Relaxed surfaces of NaCu3Sn2Zn2Se8 (P-4)

Miller indices refer to the conventional cell with roughly a = 5.8 Å, c = 11.4 Å. A slab's termination, or an adsorbate's site, needn't be the most stable one. Unless it was free, the lattice is the bulk crystal's, which may come from another functional.

A (110) slab (9 Cu, 3 Na, 24 Se, 6 Sn and 6 Zn atoms), relaxed in r2SCAN+rVV10 with the first 16 atoms held:
48
Lattice="8.213 0 0 0 11.382 0 0 0 25.2025" pbc="T T F"
Na 0 0 11.549
Sn 4.107 0 11.549
Se 6.077 4.257 11.523
Sn 0 5.691 11.549
Cu 4.107 5.691 11.549
Se 2.129 9.742 11.517
Se 2.136 4.257 11.576
Se 6.084 9.742 11.582
Se 4.074 1.64 13.527
Se 4.133 7.125 13.52
Zn 6.16 2.927 13.603
Cu 2.053 2.953 13.603
Cu 6.16 8.429 13.603
Zn 2.053 8.455 13.603
Se 0.033 1.64 13.679
Se 8.187 7.125 13.686
Na 4.446 0.266 7.064
Se 2.377 9.62 7.146
Se 2.021 4.178 7.398
Sn 4.16 5.729 7.376
Se 6.398 9.594 7.404
Se 6.232 4.139 7.497
Cu 0.021 5.204 8.093
Sn 0.361 10.575 8.194
Se 8.21 1.546 9.163
Cu 2 8.629 9.325
Se 4.121 1.552 9.516
Zn 2.079 2.936 9.471
Cu 6.123 2.895 9.513
Se 8.171 7.177 9.458
Zn 5.951 8.432 9.504
Se 3.935 7.095 9.616
Se 1.877 4.333 15.537
Se 6.123 9.906 15.524
Se 6.277 4.308 15.628
Se 2.101 9.927 15.578
Sn 8.205 0.011 15.664
Sn 4.071 5.67 15.663
Cu 8.176 5.895 15.782
Na 4.156 0.386 16.215
Cu 1.953 8.069 17.014
Zn 6.361 8.057 17.054
Cu 6.105 2.618 17.291
Zn 2.092 2.692 17.312
Se 8.182 1.518 17.739
Se 4.112 7.217 17.657
Se 0.062 7.017 17.847
Se 4.097 2.194 18.34

A (102) slab (9 Cu, 3 Na, 24 Se, 6 Sn and 6 Zn atoms), relaxed in r2SCAN+rVV10 with the first 16 atoms held:
48
Lattice="5.8075 0 0 0 16.2622 0 0 0 25.3242" pbc="T T F"
Se 1.482 15.877 11.475
Se 1.529 7.864 11.647
Zn 2.904 13.884 11.625
Sn 2.904 1.744 11.683
Cu 2.904 9.876 11.683
Se 1.492 11.861 11.746
Cu 2.904 5.885 11.76
Se 1.529 3.907 11.86
Cu 0 11.792 13.639
Se 4.325 13.693 13.615
Se 4.278 5.732 13.736
Sn 0 7.802 13.716
Se 4.315 9.897 13.67
Na 0 15.933 13.716
Se 4.279 1.877 13.849
Zn 0 3.793 13.774
Se 1.972 3.693 7.081
Se 1.335 15.986 7.368
Se 1.328 7.969 7.618
Se 1.497 11.981 7.565
Sn 2.96 5.946 7.756
Zn 2.652 1.532 8.036
Cu 2.414 14.096 8.219
Cu 2.434 9.925 8.266
Na 0.236 3.806 9.309
Cu 0.172 15.885 9.411
Se 4.447 1.556 9.63
Sn 0.021 11.947 9.607
Se 4.348 14.064 9.63
Zn 0.026 7.935 9.704
Se 4.296 9.846 9.706
Se 4.37 5.962 9.895
Se 1.409 11.686 15.616
Se 1.507 3.774 15.712
Cu 2.881 1.825 15.81
Cu 2.909 5.714 15.778
Se 1.507 7.737 15.798
Zn 3.044 9.824 15.799
Sn 2.898 13.756 15.759
Se 1.61 16.013 15.961
Cu 5.346 7.811 17.109
Zn 5.381 15.969 17.243
Se 4.24 1.727 17.77
Se 4.194 5.878 17.756
Se 4.378 13.872 17.819
Sn 0.006 3.836 17.886
Se 3.991 9.494 17.918
Na 0.181 11.42 18.133

A (102) slab (9 Cu, 3 Na, 24 Se, 6 Sn and 6 Zn atoms), relaxed in r2SCAN+rVV10 with the first 16 atoms held:
48
Lattice="5.8075 0 0 0 16.2622 0 0 0 25.3242" pbc="T T F"
Se 1.482 15.877 11.475
Se 1.529 7.864 11.647
Zn 2.904 13.884 11.625
Sn 2.904 1.744 11.683
Cu 2.904 9.876 11.683
Se 1.492 11.861 11.746
Cu 2.904 5.885 11.76
Se 1.529 3.907 11.86
Cu 0 11.792 13.639
Se 4.325 13.693 13.615
Se 4.278 5.732 13.736
Sn 0 7.802 13.716
Se 4.315 9.897 13.67
Na 0 15.933 13.716
Se 4.279 1.877 13.849
Zn 0 3.793 13.774
Se 1.948 3.743 7.047
Se 1.425 16.015 7.459
Sn 3.13 6.001 7.563
Se 1.313 7.932 7.614
Se 1.544 11.955 7.608
Zn 2.677 1.67 8.005
Cu 2.426 14.063 8.222
Cu 2.433 9.865 8.273
Na 0.28 3.9 9.289
Cu 0.138 15.932 9.426
Se 4.465 1.617 9.638
Sn 0.008 11.925 9.612
Se 4.358 14.075 9.632
Zn 0.026 7.863 9.679
Se 4.297 9.82 9.71
Se 4.328 5.961 9.88
Se 1.412 11.691 15.619
Se 1.505 3.765 15.707
Cu 2.891 5.706 15.735
Cu 2.897 1.832 15.827
Se 1.486 7.73 15.813
Zn 3.04 9.816 15.799
Sn 2.899 13.768 15.763
Se 1.616 16.027 15.958
Cu 5.319 7.8 17.125
Zn 5.392 15.999 17.259
Se 4.177 5.829 17.708
Se 4.263 1.76 17.784
Se 4.387 13.893 17.814
Sn 0.076 3.851 17.945
Se 3.992 9.503 17.925
Na 0.177 11.442 18.14

A (102) slab (9 Cu, 3 Na, 24 Se, 6 Sn and 6 Zn atoms), relaxed in r2SCAN+rVV10 with the first 16 atoms held:
48
Lattice="5.8075 0 0 0 16.2622 0 0 0 25.2589" pbc="T T F"
Se 4.325 1.579 11.475
Se 4.315 14.045 11.53
Cu 0 15.94 11.499
Na 0 3.818 11.576
Zn 0 7.941 11.634
Se 4.278 9.88 11.596
Sn 0 11.95 11.576
Se 4.279 6.025 11.709
Se 1.482 15.877 13.399
Zn 2.904 13.884 13.55
Sn 2.904 1.744 13.608
Se 1.529 7.864 13.572
Cu 2.904 9.876 13.608
Cu 2.904 5.885 13.685
Se 1.492 11.861 13.67
Se 1.529 3.907 13.784
Na 0.08 8.198 7.19
Se 4.282 5.833 7.347
Se 3.949 10.203 7.272
Se 4.324 1.866 7.529
Se 4.249 13.881 7.497
Cu 5.352 3.888 8.058
Zn 5.36 11.784 8.138
Sn 5.33 15.963 8.357
Se 1.513 3.883 9.342
Zn 2.878 1.934 9.519
Sn 2.985 6.024 9.479
Cu 3.137 9.899 9.463
Se 1.538 11.894 9.514
Cu 2.914 13.91 9.52
Se 1.484 8.087 9.646
Se 1.647 15.985 9.688
Se 4.396 9.965 15.528
Se 4.386 13.788 15.501
Se 4.307 5.658 15.633
Sn 5.774 7.749 15.627
Cu 0.069 11.89 15.621
Se 4.402 1.82 15.667
Zn 0.155 3.777 15.839
Na 0.331 15.947 16.046
Zn 2.509 9.797 16.98
Cu 2.422 5.571 17.082
Cu 2.641 1.722 17.251
Sn 2.9 13.802 17.598
Se 1.497 7.731 17.676
Se 1.297 11.757 17.676
Se 1.403 3.626 17.845
Se 2.018 16.047 18.355

A (102) slab (15 Cu, 5 Na, 40 Se, 10 Sn and 10 Zn atoms), relaxed in r2SCAN+rVV10 with the first 32 atoms held:
80
Lattice="5.8075 0 0 0 16.2622 0 0 0 33.3883" pbc="T T F"
Se 1.482 15.877 13.399
Zn 2.904 13.884 13.55
Sn 2.904 1.744 13.608
Se 1.529 7.864 13.572
Cu 2.904 9.876 13.608
Cu 2.904 5.885 13.685
Se 1.492 11.861 13.67
Se 1.529 3.907 13.784
Se 4.325 13.693 15.539
Sn 0 7.802 15.64
Se 4.315 9.897 15.595
Cu 0 11.792 15.564
Na 0 15.933 15.64
Zn 0 3.793 15.699
Se 4.278 5.732 15.661
Se 4.279 1.877 15.774
Se 1.482 11.729 17.464
Se 1.529 3.716 17.636
Zn 2.904 9.736 17.615
Cu 2.904 1.737 17.75
Cu 2.904 5.728 17.673
Se 1.492 7.713 17.735
Sn 2.904 13.859 17.673
Se 1.529 16.022 17.849
Cu 0 7.644 19.628
Se 4.325 9.545 19.604
Se 4.278 1.584 19.725
Sn 0 3.654 19.705
Se 4.315 5.75 19.659
Na 0 11.785 19.705
Se 4.279 13.991 19.839
Zn 0 15.907 19.763
Na 0.095 8.194 7.126
Se 3.966 10.192 7.236
Se 4.311 5.813 7.33
Se 4.284 13.876 7.513
Se 4.367 1.838 7.56
Cu 5.373 3.872 8.064
Zn 5.367 11.766 8.13
Sn 5.314 15.937 8.492
Se 1.527 3.89 9.362
Sn 2.998 6.03 9.448
Cu 3.158 9.918 9.435
Zn 2.913 1.962 9.524
Se 1.547 11.885 9.502
Cu 2.963 13.87 9.549
Se 1.5 8.098 9.583
Se 1.739 15.977 9.647
Cu 0.04 15.933 11.348
Se 4.361 1.606 11.497
Na 5.797 3.914 11.573
Zn 0.055 7.947 11.563
Se 4.273 9.86 11.58
Sn 0.031 11.885 11.578
Se 4.352 14.004 11.564
Se 4.25 6.102 11.697
Zn 2.868 5.681 21.645
Cu 2.897 1.578 21.738
Se 1.366 7.608 21.677
Sn 2.897 9.681 21.721
Se 1.528 15.833 21.7
Se 1.536 3.597 21.781
Cu 2.905 13.838 21.817
Se 1.552 11.849 21.866
Se 4.406 1.685 23.644
Se 4.39 5.505 23.59
Cu 0.085 3.616 23.708
Se 4.321 13.627 23.749
Se 4.407 9.819 23.772
Sn 5.771 15.727 23.757
Zn 0.188 11.746 23.923
Na 0.25 7.673 24.355
Zn 2.509 1.522 25.089
Cu 2.429 13.541 25.191
Cu 2.669 9.694 25.372
Sn 2.935 5.508 25.701
Se 1.301 3.487 25.778
Se 1.513 15.709 25.79
Se 1.412 11.594 25.948
Se 2.105 7.757 26.512
